Relaxed crystal structures

La2Ge2NH (R3m), relaxed in r2SCAN:
{"group": "R3m", "cell": {"a": 4.056, "c": 25.598}, "sites": [["La", "3a", 0, 0, 0.1056], ["La", "3a", 0, 0, 0.8923], ["Ge", "3a", 0, 0, 0.3573], ["Ge", "3a", 0, 0, 0.6521], ["N", "3a", 0, 0, 0.1938], ["H", "3a", 0, 0, 0.7961]]}

La2Ge2NH (Amm2), relaxed in r2SCAN:
{"group": "Amm2", "cell": {"a": 3.99, "b": 4.042, "c": 15.262}, "sites": [["La", "2a", 0, 0, 0.1534], ["La", "2b", 0.5, 0, 0.8244], ["Ge", "2a", 0, 0, 0.4431], ["Ge", "2b", 0.5, 0, 0.5335], ["N", "2a", 0, 0, 0.7378], ["H", "2b", 0.5, 0, 0.2413]]}

Y2Ge2NH (R3m), relaxed in r2SCAN:
{"group": "R3m", "cell": {"a": 3.849, "c": 24.93}, "sites": [["Y", "3a", 0, 0, 0], ["Y", "3a", 0, 0, 0.4475], ["Ge", "3a", 0, 0, 0.583], ["Ge", "3a", 0, 0, 0.8722], ["N", "3a", 0, 0, 0.0864], ["H", "3a", 0, 0, 0.3484]]}

NaLaGe4 (P-3m1), relaxed in r2SCAN:
{"group": "P-3m1", "cell": {"a": 4.063, "c": 10.179}, "sites": [["La", "1a", 0, 0, 0], ["Na", "1b", 0, 0, 0.5], ["Ge", "2d", "1/3", "2/3", 0.1937], ["Ge", "2d", "2/3", "1/3", 0.2932]]}

KLaGe4 (P-3m1), relaxed in r2SCAN:
{"group": "P-3m1", "cell": {"a": 4.107, "c": 10.73}, "sites": [["La", "1a", 0, 0, 0], ["K", "1b", 0, 0, 0.5], ["Ge", "2d", "1/3", "2/3", 0.1819], ["Ge", "2d", "2/3", "1/3", 0.2747]]}

KYGe4 (P-3m1), relaxed in r2SCAN:
{"group": "P-3m1", "cell": {"a": 4.014, "c": 10.629}, "sites": [["Y", "1a", 0, 0, 0], ["K", "1b", 0, 0, 0.5], ["Ge", "2d", "1/3", "2/3", 0.171], ["Ge", "2d", "2/3", "1/3", 0.2689]]}

Ba2Ge2HF (Amm2), relaxed in r2SCAN:
{"group": "Amm2", "cell": {"a": 4.151, "b": 4.527, "c": 15.67}, "sites": [["Ba", "2a", 0, 0, 0.1514], ["Ba", "2b", 0.5, 0, 0.8423], ["Ge", "2a", 0, 0, 0.4539], ["Ge", "2b", 0.5, 0, 0.5387], ["F", "2a", 0, 0, 0.7419], ["H", "2b", 0.5, 0, 0.2521]]}

BaHF (F-43m), relaxed in r2SCAN:
{"group": "F-43m", "cell": {"a": 6.239}, "sites": [["Ba", "4a", 0, 0, 0], ["F", "4c", 0.25, 0.25, 0.25], ["H", "4d", 0.75, 0.75, 0.75]]}

SrSnGe (P3m1), relaxed in PBEsol:
{"group": "P3m1", "cell": {"a": 4.321, "c": 5.263}, "sites": [["Sr", "1a", 0, 0, 0], ["Ge", "1b", "1/3", "2/3", 0.3517], ["Sn", "1c", "2/3", "1/3", 0.5669]]}

KYGe4 (R-3m), relaxed in r2SCAN:
{"group": "R-3m", "cell": {"a": 3.992, "c": 33.125}, "sites": [["Y", "3a", 0, 0, 0], ["K", "3b", 0, 0, 0.5], ["Ge", "6c", 0, 0, 0.2746], ["Ge", "6c", 0, 0, 0.0915]]}

KYGe4 (R-3m), relaxed in PBEsol:
{"group": "R-3m", "cell": {"a": 3.961, "c": 32.886}, "sites": [["Y", "3a", 0, 0, 0], ["K", "3b", 0, 0, 0.5], ["Ge", "6c", 0, 0, 0.2751], ["Ge", "6c", 0, 0, 0.0918]]}

KYGe4 (P-3m1), relaxed in PBEsol:
{"group": "P-3m1", "cell": {"a": 3.999, "c": 10.464}, "sites": [["Y", "1a", 0, 0, 0], ["K", "1b", 0, 0, 0.5], ["Ge", "2d", "1/3", "2/3", 0.1697], ["Ge", "2d", "2/3", "1/3", 0.269]]}
